Relaxed structures from a DFT study of a free-standing 1.04 nm diameter [110] nanowire of Au (Fm-3m); 14 atoms per repeat

They can include metastable forms, forms that only their symmetry keeps from distorting, and reference structures, such as a clean host or a free molecule. Many lattices were held, and may come from another functional.

A wire (14 Au atoms), relaxed in PBEsol:
14
Lattice="2.9184 0 0 0 19.8 0 0 -9.9 17.1473" pbc="T F F"
Au 1.459 4.994 4.978
Au 0 2.631 5.155
Au 0 7.356 5.172
Au 1.459 8.327 7.334
Au 1.459 3.341 7.436
Au 0 5.764 7.423
Au 0 0.954 7.527
Au 0 8.946 9.621
Au 0 4.136 9.725
Au 1.459 6.559 9.711
Au 1.459 1.573 9.813
Au 0 2.544 11.975
Au 0 7.269 11.992
Au 1.459 4.906 12.17

A wire (14 Au atoms), relaxed in r2SCAN:
14
Lattice="2.9184 0 0 0 19.8 0 0 -9.9 17.1473" pbc="T F F"
Au 1.459 4.996 4.854
Au 0 2.608 5.099
Au 0 7.363 5.162
Au 1.459 8.443 7.291
Au 1.459 3.308 7.413
Au 0 5.765 7.421
Au 0 0.893 7.524
Au 0 9.007 9.624
Au 0 4.135 9.726
Au 1.459 6.592 9.735
Au 1.459 1.457 9.857
Au 0 2.537 11.986
Au 0 7.292 12.048
Au 1.459 4.904 12.294
